Relaxed crystal structures

Co2CuIn7 (I4/mmm), relaxed in r2SCAN+rVV10:
{"group": "I4/mmm", "cell": {"a": 9.153, "c": 9.408}, "sites": [["Cu", "4e", 0, 0, 0.3485], ["Co", "8i", 0.3679, 0, 0], ["In", "4d", 0, 0.5, 0.25], ["In", "8j", 0.2521, 0.5, 0], ["In", "16m", 0.1644, 0.1644, 0.1551]]}

Cu4Zr3Te6 (C2/m), relaxed in r2SCAN+rVV10:
{"group": "C2/m", "cell": {"a": 7.113, "b": 12.316, "c": 7.257, "beta": 90.16}, "sites": [["Zr", "2a", 0, 0, 0], ["Zr", "4g", 0, 0.3327, 0], ["Te", "4i", 0.3604, 0, 0.2653], ["Te", "8j", 0.321, 0.3465, 0.2713], ["Cu", "8j", 0.3334, 0.333, 0.7988]]}

Cu4Sc3Te6 (C2/m), relaxed in r2SCAN+rVV10:
{"group": "C2/m", "cell": {"a": 7.22, "b": 12.501, "c": 6.797, "beta": 87.71}, "sites": [["Sc", "2a", 0, 0, 0], ["Sc", "4g", 0, 0.33, 0], ["Te", "4i", 0.3369, 0, 0.2522], ["Te", "8j", 0.3165, 0.3397, 0.2522], ["Cu", "8j", 0.3492, 0.3356, 0.6368]]}

CuSc2SbTe2 (P2/m), relaxed in r2SCAN+rVV10:
{"group": "P2/m", "cell": {"a": 7.178, "b": 4.147, "c": 10.358, "beta": 102.26}, "sites": [["Sb", "1a", 0, 0, 0], ["Sb", "1e", 0.5, 0.5, 0], ["Sc", "2m", 0.3777, 0, 0.1627], ["Sc", "2n", 0.8942, 0.5, 0.1752], ["Te", "2m", 0.7589, 0, 0.3314], ["Te", "2n", 0.2829, 0.5, 0.3389], ["Cu", "2m", 0.1213, 0, 0.4137]]}

CoCuIn2Sn4 (C2/m), relaxed in r2SCAN:
{"group": "C2/m", "cell": {"a": 6.315, "b": 17.219, "c": 6.302, "beta": 90.68}, "sites": [["Co", "4g", 0, 0.0882, 0], ["Cu", "4h", 0, 0.578, 0.5], ["In", "4i", 0.159, 0, 0.3179], ["In", "4i", 0.3152, 0, 0.8412], ["Sn", "8j", 0.3151, 0.165, 0.1793], ["Sn", "8j", 0.1741, 0.1675, 0.6904]]}

Cu12GeV4Te16 (I-43m), relaxed in r2SCAN:
{"group": "I-43m", "cell": {"a": 11.939}, "sites": [["Ge", "2a", 0, 0, 0], ["V", "8c", 0.2574, 0.2574, 0.2574], ["Cu", "24g", 0.2539, 0.2539, 0.0011], ["Te", "8c", 0.1321, 0.1321, 0.1321], ["Te", "24g", 0.378, 0.378, 0.1263]]}

NiCuIn3 (P3m1), relaxed in r2SCAN+rVV10:
{"group": "P3m1", "cell": {"a": 4.436, "c": 5.273}, "sites": [["In", "1a", 0, 0, 0], ["Ni", "1b", "1/3", "2/3", 0.1154], ["Cu", "1c", "2/3", "1/3", 0.8327], ["In", "1b", "1/3", "2/3", 0.6186], ["In", "1c", "2/3", "1/3", 0.3315]]}

CuGe3SbTe (P3m1), relaxed in r2SCAN+rVV10:
{"group": "P3m1", "cell": {"a": 4.149, "c": 10.233}, "sites": [["Cu", "1a", 0, 0, 0], ["Sb", "1a", 0, 0, 0.2469], ["Ge", "1b", "1/3", "2/3", 0.3623], ["Ge", "1b", "1/3", "2/3", 0.6026], ["Ge", "1c", "2/3", "1/3", 0.6747], ["Te", "1c", "2/3", "1/3", 0.9304]]}

CuGe2SiSbTe (P3m1), relaxed in r2SCAN+rVV10:
{"group": "P3m1", "cell": {"a": 4.109, "c": 10.169}, "sites": [["Cu", "1a", 0, 0, 0], ["Sb", "1a", 0, 0, 0.2475], ["Ge", "1b", "1/3", "2/3", 0.3652], ["Ge", "1b", "1/3", "2/3", 0.6071], ["Si", "1c", "2/3", "1/3", 0.6761], ["Te", "1c", "2/3", "1/3", 0.9254]]}

CuGeSbTe (R3m), relaxed in r2SCAN+rVV10:
{"group": "R3m", "cell": {"a": 4.23, "c": 20.737}, "sites": [["Cu", "3a", 0, 0, 0], ["Ge", "3a", 0, 0, 0.5108], ["Sb", "3a", 0, 0, 0.1224], ["Te", "3a", 0, 0, 0.6365]]}

CuGeSbTe (R-3m), relaxed in r2SCAN+rVV10:
{"group": "R-3m", "cell": {"a": 4.279, "c": 40.017}, "sites": [["Cu", "6c", 0, 0, 0.3011], ["Te", "6c", 0, 0, 0.3743], ["Ge", "6c", 0, 0, 0.4407], ["Sb", "6c", 0, 0, 0.1355]]}

CuGeSbTe (P-421m), relaxed in r2SCAN+rVV10:
{"group": "P-42_1m", "cell": {"a": 6.008, "c": 11.919}, "sites": [["Cu", "2a", 0, 0, 0], ["Ge", "2b", 0, 0, 0.5], ["Cu", "2c", 0, 0.5, 0.2342], ["Ge", "2c", 0, 0.5, 0.7515], ["Te", "4e", 0.2507, 0.7507, 0.1169], ["Sb", "4e", 0.2672, 0.7672, 0.636]]}

CuGeSbTe (P3m1), relaxed in r2SCAN+rVV10:
{"group": "P3m1", "cell": {"a": 4.213, "c": 6.967}, "sites": [["Cu", "1b", "1/3", "2/3", 0], ["Sb", "1b", "1/3", "2/3", 0.3646], ["Ge", "1c", "2/3", "1/3", 0.5305], ["Te", "1c", "2/3", "1/3", 0.9046]]}
